Relaxed point defects in ZnMg2O3 (Immm)

Each is one defect in a periodic cell, named by the atoms that it adds and removes. Nearby atoms may have rearranged, and its site needn't be the most stable one. Unless it was free, the lattice is the bulk crystal's, which may come from another functional.

One interstitial Mg atom (Mg33O48Zn16, charge +2), loosely relaxed in r2SCAN:
97
Lattice="5.9835 0 -8.4463 5.9835 0 8.4463 5.9835 -8.9629 0" pbc="T T T"
Mg 10.481 -7.51 -6.348
O 8.976 -6.054 -6.347
Zn 10.464 -4.522 -6.327
O 8.975 -2.994 -6.323
Mg 7.458 -1.566 -6.274
O 5.996 -0.041 -6.326
O 10.483 -7.47 -4.287
Mg 8.975 -5.996 -4.286
Mg 11.994 -5.962 -4.255
Zn 6.032 -0.095 -4.26
O 13.449 -7.474 -4.181
O 7.472 -4.522 -4.224
O 10.479 -4.521 -4.222
Mg 8.975 -3.051 -4.206
Mg 5.99 -3.029 -4.18
O 4.485 -1.551 -4.193
O 7.485 -1.588 -4.2
Zn 8.973 -0.049 -4.194
Mg 7.16 -7.55 -2.392
Mg 10.789 -7.552 -2.389
O 8.976 -5.987 -2.231
Mg 13.515 -7.516 -2.083
O 5.964 -6.043 -2.109
O 11.984 -6.044 -2.108
Zn 7.465 -4.485 -2.105
Zn 10.49 -4.482 -2.105
Zn 13.462 -4.51 -2.086
O 5.989 -2.987 -2.087
O 8.976 -2.985 -2.091
O 11.962 -2.982 -2.086
Mg 4.51 -1.553 -2.092
Mg 7.491 -1.526 -2.096
Mg 10.46 -1.524 -2.097
O 6.018 -0.067 -2.097
O 8.975 -0.041 -2.09
O 2.993 -0.03 -2.04
Zn 8.967 -7.376 -1.001
O 13.452 -7.467 0.009
O 16.465 -7.463 0.009
Mg 5.974 -5.986 0.017
Mg 11.976 -5.989 0.016
Mg 14.958 -6.009 0.015
O 4.492 -4.523 0.015
O 7.463 -4.469 0.034
O 10.489 -4.47 0.033
O 13.457 -4.525 0.013
Mg 2.991 -3.108 0.014
Mg 5.978 -3.022 0.025
Mg 11.972 -3.023 0.025
Mg 8.978 -2.939 0.004
O 1.498 -1.593 0.031
O 4.483 -1.593 0.031
O 7.478 -1.557 0.019
O 10.478 -1.555 0.019
Zn 6.02 -0.061 0.025
Zn 11.932 -0.054 0.027
Zn 8.98 -0.022 0.021
O 7.459 -7.464 0.098
O 10.486 -7.466 0.094
Mg 2.991 -0.365 0.221
Mg 8.977 -5.604 0.407
Mg 13.455 -7.513 2.098
O 6.005 -6.032 2.119
O 11.946 -6.037 2.116
Zn 13.473 -4.527 2.114
O 5.988 -2.97 2.148
O 8.979 -2.99 2.128
O 11.967 -2.97 2.148
Mg 7.487 -1.513 2.127
Mg 10.469 -1.513 2.128
O 2.992 -0.061 2.15
O 5.97 -0.043 2.116
O 8.977 -0.039 2.11
Mg 7.477 -7.514 2.189
Mg 10.472 -7.516 2.188
O 8.977 -6.044 2.248
Zn 7.42 -4.442 2.216
Zn 10.542 -4.442 2.214
Mg 4.509 -1.568 2.172
O 13.449 -7.471 4.159
Mg 11.938 -5.962 4.189
O 4.479 -1.588 4.246
Zn 5.926 -0.094 4.18
Zn 8.977 -0.049 4.187
O 10.482 -7.473 4.265
Mg 8.974 -5.991 4.279
O 7.478 -4.496 4.269
O 10.471 -4.497 4.267
Mg 5.977 -3.028 4.267
Mg 8.974 -3.019 4.257
O 7.48 -1.547 4.252
O 5.947 -0.064 6.348
Mg 10.414 -7.514 6.363
O 8.972 -6.045 6.359
Zn 10.463 -4.511 6.361
O 8.973 -2.969 6.359
Mg 7.457 -1.548 6.354

One interstitial Zn atom (Mg32O48Zn17, charge +2), loosely relaxed in r2SCAN:
97
Lattice="5.9835 0 -8.4463 5.9835 0 8.4463 5.9835 -8.9629 0" pbc="T T T"
O 6.022 -0.001 -6.452
Mg 10.454 -7.44 -6.315
O 8.965 -6.022 -6.313
Zn 10.47 -4.488 -6.319
O 8.991 -2.977 -6.301
Mg 7.48 -1.675 -6.193
O 10.486 -7.454 -4.227
O 13.463 -7.445 -4.201
Mg 8.97 -5.962 -4.218
Mg 11.955 -5.929 -4.198
O 7.478 -4.487 -4.22
O 10.47 -4.482 -4.211
Mg 5.972 -3.035 -4.198
Mg 8.985 -3.036 -4.199
O 4.503 -1.51 -4.227
O 7.479 -1.518 -4.2
Zn 2.99 -0.001 -4.213
Zn 5.982 -0.001 -4.194
Zn 8.975 0 -4.193
Mg 10.502 -7.414 -2.156
Mg 4.519 -1.546 -2.156
Mg 10.438 -1.548 -2.159
O 11.957 -8.961 -2.055
O 14.97 -8.961 -2.053
Mg 13.461 -7.452 -2.108
Mg 7.479 -7.444 -2.095
O 5.972 -6.01 -2.123
O 8.986 -6.01 -2.123
O 11.978 -6.005 -2.119
Zn 4.487 -4.477 -2.109
Zn 7.479 -4.487 -2.11
Zn 10.471 -4.478 -2.109
O 5.995 -2.955 -2.118
O 8.962 -2.955 -2.118
O 11.956 -2.949 -2.123
Mg 7.478 -1.508 -2.108
O 8.986 -8.961 -2.041
Zn 9.616 -8.961 -0.157
Zn 17.291 -8.959 -0.168
Zn 14.791 -8.962 0.027
O 13.462 -7.408 0.012
O 10.523 -7.322 0.011
O 16.402 -7.317 0.012
O 7.479 -7.218 -0.002
Mg 5.962 -5.905 0.005
Mg 8.996 -5.907 0.005
Mg 11.986 -5.942 0.005
Mg 14.938 -5.94 0.005
O 4.487 -4.48 0.006
O 7.479 -4.454 0.009
O 10.47 -4.482 0.006
O 13.462 -4.506 0.005
Mg 3.013 -3.055 0.004
Mg 11.945 -3.056 0.004
Mg 6.002 -3.019 0.006
Mg 8.956 -3.02 0.006
O 1.495 -1.742 -0.001
O 4.538 -1.638 0.011
O 7.478 -1.554 0.014
O 10.42 -1.641 0.013
Zn 6.141 -0.001 0.026
Zn 7.468 -8.961 0.512
O 2.95 -0.001 1.99
Mg 13.461 -7.466 2.145
Mg 10.487 -7.44 2.131
O 5.968 -5.991 2.145
O 8.991 -5.991 2.145
O 11.975 -6.021 2.133
Zn 10.47 -4.487 2.128
Zn 13.462 -4.53 2.117
Zn 7.479 -4.439 2.124
O 11.95 -2.977 2.145
O 5.991 -2.947 2.134
O 8.966 -2.946 2.134
Mg 4.503 -1.526 2.131
Mg 7.478 -1.501 2.145
Mg 10.455 -1.525 2.132
O 5.967 -0.002 2.089
O 8.99 -0.002 2.088
Mg 7.48 -7.291 2.253
O 10.454 -7.453 4.219
O 13.462 -7.456 4.248
Mg 11.971 -5.961 4.228
Mg 8.985 -5.927 4.248
O 7.478 -4.476 4.228
O 10.47 -4.481 4.235
Mg 5.987 -3.002 4.228
Mg 8.97 -3.001 4.229
O 4.47 -1.509 4.219
O 7.478 -1.507 4.248
Zn 5.984 0 4.233
Mg 10.438 -7.411 6.287
O 8.962 -6.004 6.328
Zn 7.478 -4.473 6.331
O 8.985 -2.949 6.323
O 11.956 -8.961 6.404
Mg 7.479 -1.515 6.352

One interstitial Zn atom (Mg32O48Zn17, charge +1, atomic moments summing to 0.8 μB), loosely relaxed in r2SCAN:
97
Lattice="5.9835 0 -8.4463 5.9835 0 8.4463 5.9835 -8.9629 0" pbc="T T T"
Mg 10.485 -7.47 -6.322
O 8.981 -6.02 -6.314
Zn 10.485 -4.502 -6.314
O 9.016 -2.995 -6.3
Mg 7.532 -1.654 -6.174
O 6.027 0 -6.181
Zn 8.984 -8.96 -4.207
Zn 11.973 -8.961 -4.168
O 10.471 -7.43 -4.204
O 13.503 -7.404 -4.173
Mg 8.985 -5.974 -4.21
Mg 11.964 -5.947 -4.19
O 7.484 -4.493 -4.22
O 10.489 -4.487 -4.206
Mg 8.989 -3.056 -4.205
Mg 5.981 -3.016 -4.189
O 7.519 -1.558 -4.172
O 4.488 -1.531 -4.205
Zn 8.975 -0.001 -4.204
Mg 10.425 -1.589 -2.221
Mg 7.484 -7.464 -2.087
Mg 10.489 -7.446 -2.126
Mg 13.465 -7.45 -2.106
O 5.982 -6.017 -2.118
O 8.996 -6.006 -2.114
O 11.978 -6.009 -2.105
Zn 4.499 -4.47 -2.101
Zn 7.484 -4.501 -2.107
Zn 10.486 -4.491 -2.102
O 5.995 -2.954 -2.103
O 8.961 -2.98 -2.12
O 11.967 -2.945 -2.119
Mg 4.506 -1.517 -2.128
Mg 7.482 -1.512 -2.104
O 2.995 0 -2.053
O 5.992 0 -2.089
O 8.996 0.001 -2.065
Zn 17.137 -8.96 -0.413
Zn 3.366 -0.005 -0.059
Zn 14.746 -8.962 0.038
O 10.529 -7.387 0.009
O 13.442 -7.411 0.009
O 16.352 -7.283 -0.012
O 7.591 -7.223 0.016
Mg 5.992 -5.948 0.01
Mg 9.03 -5.905 0.011
Mg 11.983 -5.949 0.007
Mg 14.932 -5.93 0.005
O 4.509 -4.478 0.013
O 7.484 -4.456 0.011
O 10.493 -4.486 0.012
O 13.468 -4.507 0.008
Mg 3.046 -3.059 0.009
Mg 6.001 -3.014 0.009
Mg 8.949 -3.033 0.007
Mg 11.976 -3.014 0.008
O 1.609 -1.739 0.015
O 10.37 -1.678 -0.012
O 4.546 -1.581 0.009
O 7.458 -1.55 0.01
Zn 6.039 0 0.014
Zn 1.111 0 0.56
O 2.937 -0.001 2.021
Mg 13.474 -7.461 2.141
Mg 10.492 -7.441 2.123
O 5.989 -6.008 2.141
O 9.017 -5.968 2.146
O 11.985 -6.017 2.126
Zn 10.496 -4.461 2.131
Zn 13.477 -4.522 2.119
Zn 7.491 -4.442 2.121
O 11.974 -2.955 2.14
O 6.001 -2.947 2.127
O 8.982 -2.944 2.132
Mg 4.509 -1.523 2.124
Mg 7.491 -1.502 2.141
Mg 10.485 -1.492 2.124
O 5.978 -0.001 2.109
O 8.986 0 2.092
Mg 7.533 -7.307 2.272
Zn 11.974 -8.962 4.192
O 10.444 -7.418 4.189
O 13.478 -7.437 4.234
Mg 11.987 -5.96 4.221
Mg 8.991 -5.907 4.239
O 7.484 -4.47 4.226
O 10.489 -4.475 4.24
Mg 6.003 -3.002 4.221
Mg 8.986 -2.988 4.234
O 4.46 -1.545 4.19
O 7.495 -1.525 4.234
Mg 10.425 -7.373 6.223
O 5.933 0.001 6.21
O 8.961 -5.982 6.324
Zn 7.486 -4.463 6.332
O 8.995 -2.956 6.331
Mg 7.484 -1.498 6.358

O in place of one Mg atom (Mg31O49Zn16, charge +2), loosely relaxed in r2SCAN:
96
Lattice="5.9835 0 -8.4463 5.9835 0 8.4463 5.9835 -8.9629 0" pbc="T T T"
O 11.964 -8.945 -6.359
Zn 7.508 -4.457 -6.358
Mg 10.499 -7.436 -6.34
O 8.972 -6.002 -6.344
O 8.962 -2.944 -6.327
Mg 7.465 -1.486 -6.326
Zn 11.964 -8.956 -4.225
O 10.447 -7.456 -4.207
O 13.488 -7.456 -4.208
Mg 8.976 -5.957 -4.22
Mg 11.968 -5.962 -4.193
O 7.452 -4.506 -4.174
O 10.461 -4.472 -4.207
Mg 5.985 -3.003 -4.222
Mg 8.987 -2.994 -4.244
O 4.493 -1.526 -4.228
O 7.475 -1.529 -4.227
Zn 8.958 -0.009 -4.246
Mg 7.564 -7.558 -2.13
Mg 10.476 -7.476 -2.111
Mg 13.458 -7.473 -2.115
O 8.936 -6.017 -2.105
O 11.966 -6.022 -2.112
Zn 10.49 -4.476 -2.118
Zn 13.445 -4.475 -2.119
Zn 7.579 -4.378 -2.087
O 5.984 -2.966 -2.102
O 8.998 -2.916 -2.128
O 11.967 -2.933 -2.119
Mg 4.499 -1.48 -2.125
Mg 7.47 -1.481 -2.126
Mg 10.483 -1.489 -2.124
O 3.008 -0.021 -2.115
O 5.985 -0.003 -2.108
O 8.96 -0.019 -2.116
O 5.986 -6.071 -1.819
O 5.986 -6.22 -0.495
Zn 11.968 -8.951 -0.004
O 7.613 -7.582 -0.021
O 16.319 -7.585 -0.021
O 10.459 -7.435 -0.011
O 13.472 -7.434 -0.013
Mg 11.967 -5.952 -0.01
Mg 8.951 -5.934 -0.009
Mg 14.985 -5.937 -0.011
O 10.488 -4.475 -0.025
O 13.452 -4.477 -0.024
O 4.38 -4.383 -0.038
O 7.589 -4.377 -0.038
Mg 5.983 -3.08 -0.01
Mg 2.951 -2.97 0.012
Mg 9.019 -2.967 0.013
Mg 11.97 -3.003 -0.006
O 1.494 -1.528 -0.004
O 4.464 -1.495 -0.005
O 7.501 -1.492 -0.005
O 10.475 -1.528 -0.004
Zn 3.036 -0.049 0.011
Zn 8.925 -0.041 0.006
Zn 11.959 -0.029 0.003
Zn 4.547 -4.544 2.046
Zn 7.424 -4.541 2.043
O 8.971 -8.958 2.1
O 11.967 -8.957 2.094
O 14.959 -8.952 2.099
Mg 10.459 -7.476 2.087
Mg 13.47 -7.471 2.088
Mg 7.451 -7.439 2.108
O 8.979 -6.003 2.101
O 11.965 -6.008 2.069
Zn 10.455 -4.459 2.088
O 5.985 -2.959 2.092
O 11.966 -2.958 2.114
O 8.99 -2.942 2.119
Mg 4.496 -1.507 2.111
Mg 7.472 -1.505 2.111
Mg 10.48 -1.484 2.118
O 5.984 -6.012 2.249
Mg 11.968 -5.951 4.06
Zn 11.966 -8.96 4.201
O 10.502 -7.407 4.244
O 13.433 -7.405 4.244
Mg 8.976 -5.958 4.221
O 7.492 -4.471 4.241
Mg 5.984 -3.005 4.209
Mg 8.966 -2.992 4.198
O 4.485 -1.503 4.215
O 7.48 -1.502 4.214
Zn 8.988 -0.004 4.196
O 10.502 -4.506 4.273
O 11.968 -8.925 6.347
Mg 10.391 -7.556 6.316
O 9.017 -6.018 6.339
O 8.955 -2.916 6.317
Mg 7.468 -1.489 6.322
Zn 10.363 -4.376 6.356

O in place of one Mg atom (Mg31O49Zn16, charge -2), loosely relaxed in r2SCAN:
96
Lattice="5.9835 0 -8.4463 5.9835 0 8.4463 5.9835 -8.9629 0" pbc="T T T"
Mg 10.565 -7.407 -6.386
O 8.994 -5.985 -6.34
Zn 7.499 -4.442 -6.322
O 8.976 -2.92 -6.327
Mg 7.505 -1.472 -6.297
O 6.023 -0.016 -6.275
Zn 8.997 -8.927 -4.232
Zn 11.99 -8.936 -4.213
O 10.48 -7.414 -4.21
O 13.489 -7.421 -4.195
Mg 8.987 -5.951 -4.224
Mg 11.987 -5.948 -4.16
O 7.5 -4.461 -4.242
O 10.474 -4.459 -4.198
Mg 5.993 -3.001 -4.214
Mg 8.993 -2.999 -4.219
O 4.506 -1.535 -4.22
O 7.488 -1.55 -4.214
O 5.991 -5.985 -2.299
O 8.967 -0.021 -2.155
O 11.975 -8.961 -2.116
Mg 10.465 -7.466 -2.107
Mg 13.492 -7.464 -2.094
O 8.98 -6.004 -2.112
O 11.967 -5.999 -2.104
Zn 10.451 -4.464 -2.112
O 5.987 -2.939 -2.106
O 8.999 -2.925 -2.111
O 11.976 -2.925 -2.112
Mg 4.496 -1.49 -2.126
Mg 7.483 -1.505 -2.135
Mg 10.486 -1.461 -2.133
O 3.012 -0.003 -2.148
Mg 7.441 -7.42 -2.03
Zn 4.557 -4.538 -2.04
Zn 7.419 -4.543 -2.035
O 15.873 -7.448 -0.129
Zn 11.979 -8.941 -0.004
O 7.729 -7.554 0.011
O 10.52 -7.4 0
O 13.393 -7.396 -0.009
Mg 8.934 -5.955 0.005
Mg 11.949 -5.949 -0.002
Mg 14.886 -5.808 -0.006
O 10.49 -4.466 0
O 4.362 -4.357 -0.003
O 7.593 -4.382 0.001
O 13.418 -4.441 0
Mg 5.987 -3.08 -0.001
Mg 9.007 -2.992 0
Mg 11.963 -2.993 -0.001
Mg 2.982 -2.941 -0.001
O 1.501 -1.568 0.001
O 4.497 -1.495 -0.001
O 7.473 -1.533 -0.003
O 10.495 -1.523 -0.001
Zn 0.175 -0.079 0.003
Zn 8.906 -0.141 -0.002
Zn 3.089 -0.002 0.003
O 5.361 -7.285 0.11
Mg 7.457 -7.424 2.05
Zn 4.578 -4.541 2.032
Zn 7.433 -4.533 2.04
O 11.987 -8.957 2.109
O 14.984 -8.958 2.114
Mg 10.476 -7.466 2.107
Mg 13.502 -7.462 2.08
O 8.997 -6.001 2.118
O 11.982 -5.999 2.103
Zn 10.461 -4.461 2.109
O 5.991 -2.932 2.103
O 9.001 -2.913 2.112
O 11.976 -2.931 2.11
Mg 4.504 -1.492 2.124
Mg 7.487 -1.497 2.127
Mg 10.498 -1.459 2.132
O 3.027 -0.01 2.152
O 6.022 -5.965 2.325
Zn 8.993 -8.938 4.223
Zn 11.987 -8.929 4.217
O 10.48 -7.413 4.208
O 13.488 -7.422 4.189
Mg 11.986 -5.952 4.17
Mg 8.981 -5.941 4.218
O 10.477 -4.457 4.195
O 7.5 -4.442 4.236
Mg 5.993 -2.998 4.211
Mg 8.991 -2.991 4.221
O 4.515 -1.536 4.218
O 7.487 -1.528 4.21
O 11.979 -8.956 6.308
O 8.958 -5.955 6.301
Zn 7.494 -4.438 6.314
O 8.97 -2.91 6.327
Mg 7.499 -1.465 6.299
Mg 10.521 -7.41 6.36

O in place of one Mg atom (Mg31O49Zn16, charge -4), loosely relaxed in r2SCAN:
96
Lattice="5.9835 0 -8.4463 5.9835 0 8.4463 5.9835 -8.9629 0" pbc="T T T"
O 9.002 -6.063 -6.354
O 5.976 -0.041 -6.352
Mg 10.483 -7.505 -6.35
Zn 7.583 -4.474 -6.348
O 8.908 -2.865 -6.33
Mg 7.445 -1.475 -6.331
O 7.476 -4.5 -4.337
O 10.464 -7.572 -4.207
O 13.494 -7.476 -4.183
Mg 8.973 -5.972 -4.231
Mg 6.009 -3.059 -4.191
Mg 8.959 -3.022 -4.237
O 4.484 -1.585 -4.231
O 7.424 -1.527 -4.231
Zn 5.992 -0.007 -4.243
Zn 8.959 -0.009 -4.208
Mg 11.905 -5.976 -4.11
O 10.436 -4.493 -4.115
O 9.064 -6.313 -2.253
O 5.908 -6.127 -2.315
O 9.089 -2.659 -2.27
O 14.96 -8.911 -2.108
Mg 10.51 -7.563 -2.127
Mg 7.49 -7.491 -2.136
Mg 13.483 -7.502 -2.106
O 12.021 -6.101 -2.098
Zn 13.356 -4.478 -2.103
O 5.912 -2.963 -2.066
O 12.006 -2.902 -2.125
Mg 7.48 -1.566 -2.126
Mg 4.462 -1.531 -2.135
Mg 10.531 -1.425 -2.143
O 2.996 -0.101 -2.131
O 5.994 -0.059 -2.095
Zn 9.965 -4.477 -2.036
Zn 6.817 -4.886 -1.294
O 8.471 -4.46 -0.713
O 4.157 -4.349 -0.114
Zn 11.977 -8.957 0.001
Zn 5.989 -8.821 -0.009
O 7.594 -7.546 -0.025
O 10.528 -7.461 0.004
O 16.362 -7.525 0
O 13.468 -7.439 0.002
Mg 9.038 -6.098 -0.024
Mg 12.01 -5.971 -0.016
Mg 14.995 -5.969 -0.011
O 13.446 -4.488 0.008
Mg 2.888 -2.952 0.022
Mg 11.982 -2.985 -0.022
Mg 9.062 -2.875 -0.022
O 1.465 -1.536 -0.012
O 4.433 -1.484 0.002
O 7.46 -1.55 0.01
O 10.506 -1.507 0.008
Zn 2.983 -0.031 -0.014
Zn 8.977 0 -0.014
O 10.729 -4.488 0.075
Mg 5.831 -2.91 0.084
O 6.487 -4.624 0.581
Zn 4.86 -4.712 1.764
O 8.956 -8.947 2.121
O 11.963 -8.947 2.083
Mg 10.474 -7.488 2.11
Mg 13.477 -7.485 2.092
Mg 7.42 -7.441 2.07
O 11.98 -6.065 2.11
O 8.988 -6.043 2.095
Zn 7.545 -4.533 2.106
Zn 10.532 -4.485 2.062
O 8.96 -2.944 2.092
O 11.958 -2.926 2.128
Mg 4.419 -1.476 2.148
Mg 7.439 -1.505 2.131
Mg 10.482 -1.501 2.122
O 8.961 -0.044 2.108
O 5.881 -2.795 2.222
O 5.928 -6.219 2.447
Zn 11.96 -8.948 4.198
O 13.449 -7.477 4.162
O 10.458 -7.436 4.184
Mg 8.966 -5.996 4.216
Mg 11.995 -5.958 4.17
O 7.48 -4.488 4.202
O 10.443 -4.492 4.187
Mg 5.909 -3.023 4.237
Mg 8.953 -3.007 4.205
O 7.477 -1.534 4.208
O 4.498 -1.446 4.2
Zn 8.963 -0.016 4.224
O 11.986 -8.953 6.317
O 8.95 -6.027 6.307
Zn 10.353 -4.486 6.348
O 8.92 -2.939 6.28
Mg 7.47 -1.493 6.309
Mg 10.469 -7.459 6.367

O in place of one Mg atom (Mg31O49Zn16, charge -1, atomic moments summing to 0.9 μB), loosely relaxed in r2SCAN:
96
Lattice="5.9835 0 -8.4463 5.9835 0 8.4463 5.9835 -8.9629 0" pbc="T T T"
O 9.016 -6.018 -6.357
Zn 7.504 -4.448 -6.333
O 8.978 -2.928 -6.325
Mg 7.504 -1.485 -6.3
O 6.021 -0.021 -6.273
Mg 10.542 -7.445 -6.227
Zn 11.995 -8.961 -4.193
Zn 8.987 -8.948 -4.212
O 10.474 -7.42 -4.177
O 13.481 -7.427 -4.203
Mg 8.978 -5.946 -4.214
O 7.5 -4.47 -4.245
O 10.471 -4.466 -4.202
Mg 5.992 -3.01 -4.215
Mg 8.991 -3.002 -4.217
O 4.504 -1.528 -4.216
O 7.49 -1.548 -4.21
Mg 11.98 -5.94 -4.146
O 5.976 -6.011 -2.298
O 8.988 -8.962 -2.124
O 11.977 -8.962 -2.105
O 14.954 -8.959 -2.145
Mg 10.463 -7.467 -2.094
Mg 13.479 -7.462 -2.106
Mg 7.441 -7.427 -2.065
O 8.968 -6.008 -2.104
O 11.965 -6.001 -2.098
Zn 10.449 -4.455 -2.111
O 5.989 -2.947 -2.11
O 9.004 -2.917 -2.111
O 11.978 -2.916 -2.112
Mg 4.497 -1.498 -2.12
Mg 7.487 -1.508 -2.123
Mg 10.484 -1.455 -2.122
Zn 7.405 -4.553 -2.033
Zn 4.55 -4.547 -2.043
O 16.051 -7.438 -0.271
Zn 11.984 -8.949 -0.005
O 7.675 -7.578 0.011
O 10.497 -7.405 0.002
O 13.447 -7.402 -0.013
Mg 8.924 -5.935 0.001
Mg 11.958 -5.945 -0.006
Mg 14.91 -5.829 -0.028
O 10.492 -4.459 -0.002
O 13.431 -4.45 -0.003
O 4.365 -4.364 -0.009
O 7.589 -4.382 -0.001
Mg 5.986 -3.086 -0.003
Mg 9.004 -2.98 -0.004
Mg 11.972 -2.992 -0.001
Mg 2.98 -2.949 -0.005
O 1.502 -1.547 0.006
O 4.494 -1.496 -0.002
O 7.478 -1.523 -0.004
O 10.51 -1.487 0.007
Zn 0.146 -0.054 0.023
Zn 8.906 -0.096 0.005
Zn 3.086 -0.015 0.002
O 5.357 -7.143 0.322
Zn 4.561 -4.536 2.026
Zn 7.434 -4.521 2.036
O 11.993 -8.958 2.096
O 15.002 -8.936 2.103
Mg 10.481 -7.466 2.096
Mg 13.497 -7.462 2.086
Mg 7.472 -7.443 2.096
O 8.986 -6.008 2.099
O 11.99 -6.004 2.091
Zn 10.464 -4.457 2.102
O 5.989 -2.936 2.104
O 8.998 -2.91 2.11
O 11.977 -2.93 2.11
Mg 4.504 -1.495 2.118
Mg 7.489 -1.497 2.115
Mg 10.495 -1.467 2.133
O 3.019 -0.006 2.132
O 6.023 -5.981 2.318
Zn 8.978 -8.959 4.21
Zn 11.993 -8.947 4.199
O 10.476 -7.424 4.171
O 13.486 -7.434 4.192
Mg 8.971 -5.932 4.191
Mg 11.986 -5.946 4.158
O 10.474 -4.462 4.186
O 7.488 -4.447 4.221
Mg 5.988 -2.999 4.211
Mg 8.989 -2.993 4.219
O 4.516 -1.519 4.221
O 7.485 -1.517 4.213
Mg 10.491 -7.418 6.209
O 8.945 -5.962 6.274
Zn 7.495 -4.435 6.314
O 8.97 -2.913 6.32
Mg 7.496 -1.466 6.313
O 11.967 -8.933 6.352

O in place of one Mg atom (Mg31O49Zn16, charge -3, atomic moments summing to 0.9 μB), loosely relaxed in r2SCAN:
96
Lattice="5.9835 0 -8.4463 5.9835 0 8.4463 5.9835 -8.9629 0" pbc="T T T"
Mg 10.412 -7.54 -6.356
Zn 7.541 -4.475 -6.36
O 8.935 -6.049 -6.341
O 8.941 -2.923 -6.331
Mg 7.469 -1.463 -6.347
O 5.959 -0.038 -6.327
O 11.749 -6.241 -5.94
O 7.481 -4.483 -4.261
Mg 9.004 -2.987 -4.264
Zn 14.93 -8.955 -4.249
Zn 11.952 -8.935 -4.227
O 13.465 -7.442 -4.165
Mg 8.997 -5.994 -4.247
O 10.456 -4.483 -4.178
Mg 5.966 -3.001 -4.242
O 4.481 -1.56 -4.236
O 7.451 -1.541 -4.238
O 10.398 -7.52 -4.116
Mg 11.924 -6 -4.082
O 5.956 -6.04 -2.299
O 14.959 -8.95 -2.151
Zn 7.387 -4.588 -2.245
O 5.941 -2.952 -2.159
O 9.093 -2.813 -2.231
Mg 10.506 -1.438 -2.16
Mg 7.437 -7.467 -2.086
Mg 10.423 -7.505 -2.06
Mg 13.463 -7.497 -2.088
O 8.965 -6.072 -2.145
O 11.958 -6.033 -2.077
Zn 10.369 -4.457 -2.09
Zn 13.468 -4.479 -2.076
O 11.99 -2.941 -2.121
Mg 4.491 -1.522 -2.101
Mg 7.488 -1.538 -2.124
O 2.983 -0.056 -2.131
O 5.983 -0.024 -2.107
Zn 4.536 -4.555 -2.04
O 7.82 -4.154 -0.479
Mg 9.091 -2.874 -0.059
Zn 14.927 -8.96 -0.029
Zn 5.969 -8.857 0
O 7.577 -7.629 -0.038
O 16.331 -7.553 0
O 10.477 -7.435 0.001
O 13.435 -7.418 -0.003
Mg 11.932 -5.973 -0.005
Mg 15.006 -5.975 0.004
Mg 8.696 -5.893 -0.003
O 10.518 -4.453 -0.003
O 13.432 -4.494 0.002
O 4.309 -4.388 -0.024
Mg 6.073 -3.297 -0.001
Mg 2.972 -2.972 0.012
Mg 11.987 -2.989 -0.007
O 1.486 -1.576 -0.005
O 4.473 -1.519 -0.004
O 7.51 -1.472 -0.006
O 10.526 -1.516 -0.004
Zn 3.007 -0.031 0.009
Zn 5.965 -0.038 -0.011
O 6.711 -5.27 0.808
Zn 4.723 -4.687 1.946
Mg 7.339 -7.339 2.008
Mg 10.427 -7.496 2.075
Mg 13.44 -7.486 2.087
O 9.003 -6.035 2.132
O 11.956 -6.03 2.097
Zn 10.485 -4.506 2.076
O 11.956 -2.956 2.111
O 5.977 -2.926 2.122
O 8.978 -2.935 2.099
Mg 4.484 -1.526 2.086
Mg 7.461 -1.487 2.09
Mg 10.476 -1.491 2.117
O 2.989 -0.019 2.131
O 5.976 -0.002 2.095
O 8.949 -0.031 2.135
Zn 7.574 -4.417 2.239
Zn 11.954 -8.955 4.199
O 10.455 -7.445 4.194
O 13.444 -7.447 4.187
Mg 8.973 -6.001 4.23
Mg 11.94 -5.994 4.154
O 7.483 -4.484 4.248
O 10.451 -4.488 4.187
Mg 5.954 -3.011 4.225
O 7.473 -1.56 4.209
O 4.52 -1.512 4.177
Zn 8.951 -0.018 4.242
Mg 8.992 -2.998 4.256
O 11.966 -8.962 6.304
O 8.966 -6.022 6.333
O 8.953 -2.949 6.32
Mg 7.477 -1.487 6.342
Mg 10.496 -7.444 6.376
